Relaxed structures: Cmcm CaTi2O4(021) on Imma BaAg2(011)

4 cells of CaTi2O4(021) on 5 of BaAg2(011), with [100] along [11-1]; the film is strained by +3.0% and +1.6% in the plane and −1.6% along its normal. The learned potential PET-MAD placed the film on the substrate, for up to three pairs of terminations. DFT then relaxed up to 6 Å on each side of the interface, with the rest of the substrate held and the rest of the film rigid, and the same atoms of each slab alone.

The interface (40 Ag, 20 Ba, 24 Ca, 96 O and 48 Ti atoms), relaxed in r2SCAN+rVV10:
228
Lattice="2.4748 5.7813 0 -19.7982 11.5626 0 0 0 38.4" pbc="T T F"
Ba 0.002 2.184 7.575
Ba -12.372 7.965 7.575
Ba -7.423 7.965 7.575
Ba -2.473 7.965 7.575
Ba -14.847 13.747 7.575
Ag -4.946 5.672 8.011
Ag 0.004 5.672 8.011
Ag -17.32 11.453 8.011
Ag -12.37 11.453 8.011
Ag -7.42 11.453 8.011
Ag -7.42 4.563 8.627
Ag -2.47 4.563 8.627
Ag -14.844 10.345 8.627
Ag -9.895 10.345 8.627
Ag -17.319 16.126 8.627
Ag -2.471 2.035 9.935
Ag -9.896 7.817 9.935
Ag -4.946 7.817 9.935
Ag -17.32 13.598 9.935
Ag -12.37 13.598 9.935
Ag 0.003 0.983 10.914
Ag -7.421 6.764 10.914
Ag -2.472 6.764 10.914
Ag -14.846 12.546 10.914
Ag -9.896 12.546 10.914
Ba -4.952 4.423 11.033
Ba -0.002 4.423 11.033
Ba -17.326 10.204 11.033
Ba -12.376 10.204 11.033
Ba -7.427 10.204 11.033
Ba -2.314 1.993 13.125
Ag -2.508 5.466 13.278
Ag -14.849 11.095 13.449
Ag -17.16 16.901 13.417
Ag -7.519 5.405 13.54
Ba -5.176 7.748 13.521
Ag -9.852 11.04 13.489
Ba -9.999 7.662 13.664
Ba -17.325 13.476 13.69
Ba -12.332 13.498 13.695
Ag -5.045 4.358 14.177
Ag 0.101 4.753 14.316
Ag -7.365 10.11 14.618
Ag -12.348 10.312 14.59
Ag -14.8 15.806 14.554
Ag -2.442 7.558 15.109
Ag -0.628 0.972 15.736
Ba -2.393 3.934 16.022
Ag -8.12 5.734 16.514
Ag -6.251 8.353 16.691
Ag -12.329 8.58 16.657
Ag -15.727 14.184 16.672
Ag -18.022 11.573 16.791
Ag -11.441 12.007 16.788
Ag -0.711 6.513 16.929
Ba 1.044 3.752 17.321
Ba -9.22 9.692 17.332
Ba -15.01 10.453 17.285
Ag -3.674 6.946 17.424
Ba -5.458 4.412 17.542
Ti -7.157 7.106 18.993
Ti -16.895 12.969 19.038
Ti -13.029 7.713 19.114
Ti -5.983 9.864 19.111
Ti -15.73 15.669 19.148
Ti -11.917 10.699 19.23
Ti -3.083 2.001 19.257
Ti -1.949 4.977 19.281
O -9.007 7.861 19.263
O -7.803 10.695 19.278
O -18.806 13.634 19.315
O -17.62 16.491 19.326
O -15.285 12.094 19.401
O -13.987 15.043 19.382
O -5.524 6.314 19.502
O -4.233 9.238 19.555
O -13.516 9.603 19.728
O -3.583 3.867 19.82
O -12.153 12.544 19.923
O -2.188 6.803 20.038
Ti 0.133 0.7 20.449
O -1.763 1.498 20.442
O -0.567 4.349 20.427
O -11.745 7.256 20.372
O -10.524 10.135 20.366
O -8.089 5.7 20.511
Ti -9.844 6.483 20.462
O -6.799 8.611 20.549
O -17.892 11.462 20.517
Ti -4.02 5.807 20.611
Ti -13.917 11.544 20.637
O -16.592 14.388 20.558
Ti -12.657 14.421 20.601
Ti 1.324 3.6 20.686
Ti -2.767 8.671 20.674
Ti -8.627 9.356 20.652
O -5.509 4.689 21.726
O -4.27 7.589 21.726
O -15.4 10.459 21.699
O -14.154 13.367 21.692
O 0.664 2.114 21.999
Ca -1.901 3.227 22.026
O 1.916 5.08 22.006
Ca -0.672 6.117 22.003
Ca -6.557 6.8 21.981
O -9.321 7.923 21.982
Ca -11.806 8.975 21.995
Ca -5.308 9.7 22.038
O -8.062 10.854 21.987
Ca -10.584 11.878 21.979
Ca -16.449 12.589 22.034
Ca -15.188 15.481 22.093
O -4.205 2.47 22.346
O -2.992 5.334 22.322
O -14.103 8.237 22.303
O -12.883 11.099 22.317
Ti 0.155 0.655 23.347
Ti 1.4 3.541 23.329
Ti -9.757 6.426 23.325
Ti -8.513 9.315 23.323
Ti -4.5 4.279 23.359
Ti -3.273 7.156 23.362
Ti -14.4 10.048 23.351
Ti -13.168 12.939 23.351
O -1.708 1.435 23.546
O -0.472 4.326 23.544
O -11.617 7.21 23.542
O -10.381 10.102 23.541
O -7.936 5.689 23.589
O -6.69 8.566 23.593
O -17.828 11.473 23.613
O -16.58 14.35 23.613
O -4.908 6.145 24.132
O -3.671 9.036 24.132
O -14.807 11.927 24.132
O -13.57 14.817 24.132
O 0.549 2.177 24.746
O -3.145 3.716 24.675
O 1.786 5.067 24.746
O -1.908 6.607 24.675
O -9.35 7.958 24.746
O -13.045 9.498 24.675
O -8.113 10.849 24.746
O -11.807 12.388 24.675
Ti -1.304 2.968 24.947
Ti -6.558 5.132 24.917
Ti -0.066 5.858 24.947
Ti -5.321 8.023 24.917
Ti -11.203 8.749 24.947
Ti -16.458 10.914 24.917
Ti -9.965 11.64 24.947
Ti -15.22 13.804 24.917
O -6.863 6.959 26.013
O -5.626 9.85 26.013
O -16.762 12.74 26.013
O -15.525 15.631 26.013
Ca -3.247 5.463 26.237
Ca -2.009 8.354 26.237
Ca -13.146 11.245 26.237
Ca -11.909 14.135 26.237
O -1.91 1.514 26.26
O -0.672 4.404 26.26
O -11.809 7.295 26.26
O -10.572 10.186 26.26
Ca -9.172 6.193 26.439
Ca -7.935 9.084 26.439
Ca -19.071 11.975 26.439
Ca -17.834 14.865 26.439
O -5.531 4.695 26.54
O -4.294 7.586 26.54
O -15.43 10.476 26.54
O -14.193 13.367 26.54
Ti -1.205 2.92 27.561
Ti 0.033 5.811 27.561
Ti -5.803 6.513 27.606
Ti -11.104 8.702 27.561
Ti -4.565 9.403 27.606
Ti -9.866 11.592 27.561
Ti -15.702 12.294 27.606
Ti -14.464 15.185 27.606
O -3.033 3.681 27.792
O -1.796 6.572 27.792
O -12.932 9.462 27.792
O -11.695 12.353 27.792
O 0.508 2.208 27.887
O 1.745 5.099 27.887
O -9.391 7.989 27.887
O -8.154 10.88 27.887
O -7.353 5.458 28.503
O -6.116 8.349 28.503
O -17.252 11.239 28.503
O -16.015 14.13 28.503
O -4.369 5.924 28.813
O -3.131 8.815 28.813
O -14.268 11.705 28.813
O -13.03 14.596 28.813
O -2.021 1.558 29.097
O -0.783 4.449 29.097
O -11.92 7.339 29.097
O -10.683 10.23 29.097
Ti -3.84 2.295 29.258
Ti -2.602 5.186 29.258
Ti -13.739 8.076 29.258
Ti -12.501 10.967 29.258
Ti -7.5 7.223 29.626
Ti -6.263 10.114 29.626
Ti -17.399 13.005 29.626
Ti -16.162 15.895 29.626
Ca -0.206 2.509 30.202
Ca 1.032 5.4 30.202
Ca -10.105 8.291 30.202
Ca -8.867 11.181 30.202
O -9.233 6.231 30.251
O -7.996 9.121 30.251
O -19.132 12.012 30.251
O -17.895 14.903 30.251
O -3.385 3.819 30.38
Ca -5.591 4.72 30.383
O -2.148 6.71 30.38
Ca -4.354 7.611 30.383
O -13.284 9.601 30.38
Ca -15.49 10.501 30.383
O -12.047 12.491 30.38
Ca -14.253 13.392 30.383
O -6.334 6.738 30.857
O -5.096 9.629 30.857
O -16.233 12.519 30.857
O -14.996 15.41 30.857

The strained slab of Cmcm CaTi2O4(021) alone (24 Ca, 96 O and 48 Ti atoms), relaxed in r2SCAN+rVV10:
168
Lattice="2.4748 5.7813 0 -19.7982 11.5626 0 0 0 25.6" pbc="T T F"
Ti -5.99 9.664 6.944
Ti -17.129 12.549 6.942
Ti -3.213 2.059 7.022
Ti -1.954 4.939 7.039
Ti -7.02 7.243 6.975
Ti -13.091 7.83 7.039
Ti -11.874 10.73 7.022
Ti -15.684 15.91 6.977
O -8.912 7.835 7.053
O -7.651 10.691 7.058
O -18.786 13.579 7.058
O -17.574 16.509 7.054
O -5.443 6.363 7.23
O -14.104 15.034 7.229
O -4.223 9.291 7.253
O -15.361 12.181 7.254
O -3.604 3.928 7.391
O -2.377 6.812 7.386
O -13.513 9.703 7.387
O -12.266 12.6 7.391
O -1.828 1.509 8.152
Ti 1.368 3.588 8.246
O -0.577 4.388 8.153
Ti -9.768 6.479 8.242
O -11.713 7.279 8.153
O -10.49 10.18 8.153
Ti -0.01 0.739 8.301
Ti -4.001 5.794 8.343
Ti -2.771 8.688 8.338
Ti -8.671 9.412 8.305
Ti -13.907 11.579 8.338
Ti -12.663 14.466 8.343
O -8.018 5.786 8.416
O -6.755 8.6 8.403
O -17.892 11.489 8.404
O -16.679 14.462 8.417
O -5.452 4.699 9.469
O -4.224 7.587 9.463
O -15.36 10.477 9.463
O -14.114 13.371 9.469
O 0.607 2.183 9.736
O 1.837 5.096 9.741
O -9.3 7.985 9.741
O -8.055 10.856 9.736
Ca -1.878 3.232 9.775
Ca -0.64 6.11 9.773
Ca -11.777 9.001 9.773
Ca -5.23 9.722 9.827
Ca -10.539 11.904 9.775
Ca -16.367 12.613 9.826
Ca -6.474 6.797 9.858
Ca -15.135 15.469 9.86
O -4.192 2.458 10.072
O -2.947 5.352 10.078
O -14.084 8.242 10.078
O -12.854 11.13 10.071
Ti 0.172 0.669 11.082
Ti 1.406 3.556 11.08
Ti -4.473 4.28 11.101
Ti -9.73 6.447 11.081
Ti -3.234 7.173 11.096
Ti -8.49 9.341 11.082
Ti -14.37 10.063 11.096
Ti -13.134 12.952 11.101
O -1.69 1.449 11.313
O -0.451 4.335 11.312
O -11.587 7.226 11.312
O -10.352 10.121 11.313
O -7.913 5.704 11.38
O -6.667 8.598 11.367
O -17.803 11.489 11.367
O -16.574 14.375 11.379
O -4.884 6.161 11.894
O -3.646 9.051 11.894
O -14.783 11.942 11.894
O -13.545 14.833 11.894
O -3.121 3.732 12.437
O -1.884 6.622 12.437
O -13.02 9.513 12.437
O -11.783 12.404 12.437
O 0.573 2.192 12.508
O 1.811 5.083 12.508
O -9.326 7.973 12.508
O -8.088 10.864 12.508
Ti -1.279 2.983 12.709
Ti -6.534 5.148 12.678
Ti -0.042 5.874 12.709
Ti -5.296 8.038 12.678
Ti -11.178 8.764 12.709
Ti -16.433 10.929 12.678
Ti -9.941 11.655 12.709
Ti -15.196 13.82 12.678
O -6.839 6.974 13.775
O -5.601 9.865 13.775
O -16.738 12.756 13.775
O -15.501 15.646 13.775
O -1.885 1.529 14.022
O -0.648 4.42 14.022
Ca -3.222 5.479 13.999
O -11.784 7.31 14.022
Ca -1.985 8.369 13.999
O -10.547 10.201 14.022
Ca -13.121 11.26 13.999
Ca -11.884 14.151 13.999
Ca -9.148 6.209 14.201
Ca -7.91 9.1 14.201
Ca -19.047 11.99 14.201
Ca -17.809 14.881 14.201
O -5.507 4.71 14.301
O -4.269 7.601 14.301
O -15.406 10.492 14.301
O -14.168 13.382 14.301
Ti -1.18 2.936 15.323
Ti 0.057 5.827 15.323
Ti -11.079 8.717 15.323
Ti -9.842 11.608 15.323
Ti -5.778 6.528 15.368
Ti -4.541 9.419 15.368
Ti -15.677 12.309 15.368
Ti -14.44 15.2 15.368
O 0.533 2.223 15.649
O -3.009 3.696 15.553
O 1.77 5.114 15.649
O -1.771 6.587 15.553
O -9.367 8.005 15.649
O -12.908 9.477 15.553
O -8.129 10.895 15.649
O -11.67 12.368 15.553
O -7.329 5.473 16.265
O -6.091 8.364 16.265
O -17.228 11.255 16.265
O -15.991 14.145 16.265
O -4.344 5.939 16.575
O -3.107 8.83 16.575
O -14.243 11.721 16.575
O -13.006 14.611 16.575
O -1.996 1.573 16.859
O -0.759 4.464 16.859
O -11.895 7.355 16.859
O -10.658 10.245 16.859
Ti -3.815 2.311 17.02
Ti -2.578 5.201 17.02
Ti -13.714 8.092 17.02
Ti -12.477 10.982 17.02
Ti -7.475 7.239 17.388
Ti -6.238 10.129 17.388
Ti -17.375 13.02 17.388
Ti -16.137 15.911 17.388
Ca -0.181 2.525 17.964
Ca 1.056 5.415 17.964
O -9.209 6.246 18.012
Ca -10.08 8.306 17.964
O -7.971 9.137 18.012
Ca -8.843 11.197 17.964
O -19.108 12.027 18.012
O -17.87 14.918 18.012
O -3.361 3.835 18.142
Ca -5.566 4.736 18.145
O -2.123 6.725 18.142
Ca -4.329 7.626 18.145
O -13.26 9.616 18.142
Ca -15.466 10.517 18.145
O -12.022 12.507 18.142
Ca -14.228 13.407 18.145
O -6.309 6.753 18.619
O -5.072 9.644 18.619
O -16.208 12.535 18.619
O -14.971 15.426 18.619

The interface (40 Ag, 20 Ba, 24 Ca, 96 O and 48 Ti atoms), relaxed in r2SCAN+rVV10:
228
Lattice="2.4748 5.7813 0 -19.7982 11.5626 0 0 0 38.4" pbc="T T F"
Ba 0.002 2.184 7.069
Ba -12.372 7.965 7.069
Ba -7.423 7.965 7.069
Ba -2.473 7.965 7.069
Ba -14.847 13.747 7.069
Ag -4.946 5.672 7.504
Ag 0.004 5.672 7.504
Ag -17.32 11.453 7.504
Ag -12.37 11.453 7.504
Ag -7.42 11.453 7.504
Ag -7.42 4.563 8.121
Ag -2.47 4.563 8.121
Ag -14.844 10.345 8.121
Ag -9.895 10.345 8.121
Ag -17.319 16.126 8.121
Ag -2.471 2.035 9.428
Ag -9.896 7.817 9.428
Ag -4.946 7.817 9.428
Ag -17.32 13.598 9.428
Ag -12.37 13.598 9.428
Ag 0.003 0.983 10.408
Ag -7.421 6.764 10.408
Ag -2.472 6.764 10.408
Ag -14.846 12.546 10.408
Ag -9.896 12.546 10.408
Ba -4.952 4.423 10.527
Ba -0.002 4.423 10.527
Ba -17.326 10.204 10.527
Ba -12.376 10.204 10.527
Ba -7.427 10.204 10.527
Ag -2.507 5.176 12.609
Ba -2.564 1.795 12.862
Ag -7.402 5.304 12.943
Ba -9.942 7.678 13.036
Ag -9.899 11.035 12.978
Ag -14.871 11.075 13.006
Ba -17.21 13.492 12.965
Ag -17.323 17.046 13.027
Ba -12.363 13.419 13.063
Ba -4.92 7.627 13.181
Ag 0.051 4.134 13.59
Ag -4.897 4.172 13.792
Ag -7.35 10.114 14.105
Ag -14.986 15.897 14.065
Ag -12.403 10.088 14.199
Ag -0.208 1.847 15.16
Ag -15.17 13.51 15.635
Ba -2.23 4.757 15.675
Ag -1.847 7.999 15.831
Ag -9.409 6.368 16.014
Ag -7.081 7.994 15.981
Ag -17.709 12.176 16.056
Ag -12.524 12.218 16.177
Ag -12.503 8.028 16.308
Ba -15.237 10.141 16.448
Ba -6.558 4.56 16.531
Ba 1.452 4.649 16.49
Ag -4.445 7.092 16.547
Ba -9.749 10.185 16.561
Ag -1.922 2.079 17.357
Ca -16.132 14.939 18.601
Ca -6.878 9.448 18.818
O 1.123 3.229 18.883
Ca -8.432 6.74 18.895
Ca -1.964 7.382 18.922
O -5.441 5.367 18.953
O 1.879 5.824 19.036
O -4.242 8.421 18.967
O -9.284 8.886 19.036
O -15.081 11.105 18.951
Ca -18.289 12.525 18.956
Ca -11.697 13.121 18.981
O -13.981 14.121 18.965
Ca -3.073 4.426 19.088
Ca -12.78 10.18 19.081
O -8.1 11.533 19.101
Ti 0.754 4.665 19.932
Ti -4.891 6.896 20.041
Ti -1.018 1.852 20.102
Ti -6.118 4.023 20.137
Ti -10.795 7.611 20.13
Ti -9.368 10.51 20.11
Ti -14.677 12.607 20.105
Ti -15.892 9.787 20.154
O -17.78 10.555 20.245
O -7.987 4.825 20.282
O -6.753 7.683 20.268
O -16.509 13.424 20.252
O -4.346 3.251 20.518
O -3.088 6.179 20.497
O -14.154 9.026 20.538
O -12.905 11.942 20.53
O -1.207 3.756 20.85
O -0.024 6.5 20.906
O -11.078 9.494 20.997
O -9.816 12.318 21.047
O 0.57 1.328 21.335
O -9.375 7.095 21.425
O -8.134 9.946 21.513
O -17.991 15.752 21.482
O -5.707 5.554 21.56
O -4.481 8.437 21.569
O -15.546 11.319 21.56
O -14.309 14.216 21.579
Ti -2.839 2.644 21.664
Ti -1.64 5.577 21.707
Ti -7.548 6.318 21.738
Ti -12.684 8.431 21.687
Ti -11.485 11.348 21.719
Ti -17.412 12.087 21.735
Ti -16.152 14.974 21.719
Ti -6.301 9.201 21.761
O -3.134 4.532 22.743
O -1.933 7.355 22.756
O -13.024 10.299 22.765
O -11.802 13.16 22.773
Ca 0.433 3.035 22.985
Ca 1.686 5.938 23.002
Ca -9.484 8.816 23.034
O -18.017 10.629 23.048
Ca -8.229 11.713 23.038
O -16.766 13.52 23.045
Ca -5.395 3.723 23.091
O -8.13 4.855 23.062
Ca -4.22 6.639 23.084
O -6.877 7.732 23.067
Ca -15.284 9.505 23.114
Ca -14.079 12.414 23.109
O -1.859 2.258 23.358
O -0.612 5.145 23.358
O -11.745 8.041 23.402
O -10.51 10.931 23.403
Ti -2.152 4.087 24.407
Ti -7.409 6.248 24.376
Ti -0.915 6.977 24.407
Ti -6.171 9.139 24.376
Ti -12.051 9.868 24.407
Ti -17.308 12.029 24.376
Ti -10.814 12.759 24.407
Ti -16.07 14.92 24.376
O -9.263 7.04 24.579
O -8.026 9.931 24.579
O -19.162 12.821 24.579
O -17.925 15.712 24.579
O -5.571 5.498 24.651
O -4.334 8.389 24.651
O -15.47 11.279 24.651
O -14.233 14.17 24.651
O -3.805 3.075 25.192
O -2.567 5.966 25.192
O -13.704 8.856 25.192
O -12.466 11.747 25.192
O -0.805 3.537 25.735
O 0.433 6.427 25.735
O -10.704 9.318 25.735
O -9.466 12.209 25.735
O -8.256 4.875 25.825
O -7.018 7.766 25.825
O -18.155 10.657 25.825
O -16.917 13.548 25.825
Ti 1.039 2.762 26.029
Ti -4.219 4.973 25.988
Ti 2.276 5.652 26.029
Ti -2.982 7.864 25.988
Ti -8.86 8.543 26.029
Ti -14.118 10.755 25.988
Ti -7.623 11.434 26.029
Ti -12.881 13.645 25.988
O -5.722 3.915 27.033
O -4.484 6.806 27.033
O -15.621 9.696 27.033
O -14.384 12.587 27.033
Ca -2.221 2.426 27.202
Ca -0.984 5.317 27.202
Ca -12.12 8.208 27.202
Ca -10.883 11.098 27.202
O 0.47 1.271 27.383
O 1.708 4.161 27.383
Ca -6.822 5.934 27.368
O -9.429 7.052 27.383
Ca -5.585 8.824 27.368
O -8.192 9.943 27.383
Ca -16.722 11.715 27.368
Ca -15.484 14.606 27.368
O -3.213 4.585 27.62
O -1.975 7.476 27.62
O -13.112 10.367 27.62
O -11.874 13.257 27.62
Ti -4.65 3.579 28.743
Ti -3.412 6.47 28.743
Ti -14.549 9.361 28.743
Ti -13.311 12.251 28.743
Ti 1.096 2.691 28.787
O -0.777 3.508 28.818
Ti 2.333 5.581 28.787
O 0.46 6.399 28.818
Ti -8.803 8.472 28.787
O -10.676 9.29 28.818
Ti -7.566 11.363 28.787
O -9.439 12.18 28.818
O -7.033 7.571 28.954
O -5.796 10.461 28.954
O -16.932 13.352 28.954
O -15.695 16.243 28.954
O -5.104 5.515 29.415
O -3.866 8.405 29.415
O -15.003 11.296 29.415
O -13.765 14.187 29.415
O -3.289 2.905 29.787
O -2.052 5.796 29.787
O -13.188 8.687 29.787
O -11.951 11.577 29.787
O 0.183 1.376 30.038
O 1.421 4.266 30.038
O -9.716 7.157 30.038
O -8.479 10.048 30.038
Ti -1.601 2.154 30.052
Ti -0.364 5.044 30.052
Ti -11.5 7.935 30.052
Ti -10.263 10.826 30.052
Ti -6.239 6.668 30.417
Ti -5.002 9.559 30.417
Ti -16.138 12.449 30.417
Ti -14.901 15.34 30.417
O -6.976 5.273 31.353
O -5.739 8.163 31.353
O -16.875 11.054 31.353
O -15.638 13.945 31.353

The strained slab of Cmcm CaTi2O4(021) alone (24 Ca, 96 O and 48 Ti atoms), relaxed in r2SCAN+rVV10:
168
Lattice="2.4748 5.7813 0 -19.7982 11.5626 0 0 0 25.6" pbc="T T F"
O -5.313 5.399 6.612
Ca -8.356 6.651 6.649
O -4.079 8.29 6.612
Ca -7.107 9.537 6.642
O -15.215 11.18 6.612
Ca -18.246 12.429 6.642
O -13.976 14.071 6.612
Ca -17.015 15.322 6.647
O 0.613 2.953 6.714
Ca -3.077 4.469 6.656
O 1.853 5.848 6.713
Ca -1.843 7.36 6.654
O -9.284 8.74 6.713
Ca -12.978 10.25 6.655
O -8.049 11.624 6.713
Ca -11.74 13.141 6.655
Ti -0.829 1.842 7.713
Ti -6.063 4.023 7.714
Ti 0.404 4.734 7.715
Ti -4.826 6.913 7.714
Ti -10.734 7.625 7.716
Ti -15.963 9.803 7.714
Ti -9.489 10.513 7.713
Ti -14.725 12.694 7.714
O -7.945 4.777 7.888
O -6.708 7.668 7.888
O -17.844 10.559 7.888
O -16.607 13.449 7.888
O -4.293 3.271 8.155
O -3.056 6.163 8.155
O -14.193 9.053 8.155
O -12.955 11.943 8.155
O -1.181 3.692 8.622
O 0.059 6.583 8.624
O -11.078 9.474 8.623
O -9.842 12.364 8.623
O 0.545 1.281 9.047
O 1.782 4.171 9.046
O -9.354 7.062 9.045
O -8.117 9.952 9.047
O -5.686 5.531 9.201
O -4.449 8.422 9.201
O -15.585 11.313 9.201
O -14.347 14.204 9.201
Ti -2.808 2.669 9.31
Ti -1.57 5.56 9.309
Ti -12.706 8.45 9.309
Ti -11.47 11.341 9.31
Ti -7.505 6.293 9.406
Ti -6.268 9.184 9.406
Ti -17.404 12.075 9.406
Ti -16.167 14.965 9.406
O -3.129 4.499 10.397
O -1.891 7.39 10.397
O -13.028 10.281 10.397
O -11.791 13.171 10.397
Ca 0.441 3.028 10.641
Ca 1.679 5.918 10.641
Ca -9.458 8.809 10.641
Ca -8.22 11.7 10.641
Ca -5.397 3.722 10.724
O -8.12 4.844 10.695
Ca -4.159 6.612 10.724
O -6.883 7.735 10.695
Ca -15.295 9.503 10.724
O -18.019 10.625 10.695
Ca -14.059 12.394 10.724
O -16.782 13.516 10.695
O -1.84 2.256 11.007
O -0.603 5.146 11.007
O -11.739 8.037 11.007
O -10.502 10.927 11.007
Ti -2.145 4.08 12.038
Ti -7.401 6.242 12.008
Ti -0.907 6.971 12.038
Ti -6.163 9.132 12.008
Ti -12.044 9.862 12.038
Ti -17.3 12.023 12.008
Ti -10.806 12.752 12.038
Ti -16.062 14.914 12.008
O -9.255 7.034 12.211
O -8.018 9.924 12.211
O -19.154 12.815 12.211
O -17.917 15.706 12.211
O -5.563 5.492 12.283
O -4.326 8.382 12.283
O -15.462 11.273 12.283
O -14.225 14.163 12.283
O -3.797 3.069 12.824
O -2.559 5.959 12.824
O -13.696 8.85 12.824
O -12.459 11.741 12.824
O -0.797 3.53 13.367
O 0.441 6.421 13.367
O -10.696 9.312 13.367
O -9.459 12.202 13.367
O -8.248 4.869 13.456
O -7.01 7.76 13.456
O -18.147 10.65 13.456
O -16.909 13.541 13.456
Ti -4.211 4.967 13.62
Ti -2.974 7.857 13.62
Ti -14.11 10.748 13.62
Ti -12.873 13.639 13.62
Ti 1.047 2.755 13.661
Ti 2.284 5.646 13.661
Ti -8.852 8.537 13.661
Ti -7.615 11.427 13.661
O -5.714 3.909 14.664
O -4.477 6.799 14.664
O -15.613 9.69 14.664
O -14.376 12.581 14.664
Ca -2.213 2.42 14.834
Ca -0.976 5.311 14.834
Ca -12.112 8.201 14.834
Ca -10.875 11.092 14.834
O 0.478 1.264 15.015
O 1.715 4.155 15.015
Ca -6.815 5.927 15
O -9.421 7.045 15.015
Ca -5.577 8.818 15
O -8.184 9.936 15.015
Ca -16.714 11.709 15
Ca -15.476 14.599 15
O -3.205 4.579 15.252
O -1.967 7.47 15.252
O -13.104 10.36 15.252
O -11.867 13.251 15.252
Ti 1.104 2.684 16.419
O -0.769 3.502 16.449
Ti -4.642 3.573 16.375
Ti 2.341 5.575 16.419
O 0.468 6.393 16.449
Ti -3.404 6.464 16.375
Ti -8.795 8.466 16.419
O -10.668 9.283 16.449
Ti -14.541 9.354 16.375
Ti -7.558 11.356 16.419
Ti -13.303 12.245 16.375
O -9.431 12.174 16.449
O -7.025 7.564 16.586
O -5.788 10.455 16.586
O -16.925 13.346 16.586
O -15.687 16.236 16.586
O -5.096 5.508 17.047
O -3.858 8.399 17.047
O -14.995 11.29 17.047
O -13.757 14.18 17.047
O -3.281 2.899 17.419
O -2.044 5.79 17.419
O -13.18 8.68 17.419
O -11.943 11.571 17.419
O 0.191 1.369 17.669
Ti -1.593 2.147 17.683
O 1.428 4.26 17.669
Ti -0.356 5.038 17.683
O -9.708 7.151 17.669
Ti -11.492 7.929 17.683
O -8.471 10.041 17.669
Ti -10.255 10.819 17.683
Ti -6.231 6.662 18.049
Ti -4.994 9.552 18.049
Ti -16.13 12.443 18.049
Ti -14.893 15.333 18.049
O -6.969 5.266 18.984
O -5.731 8.157 18.984
O -16.868 11.048 18.984
O -15.63 13.938 18.984
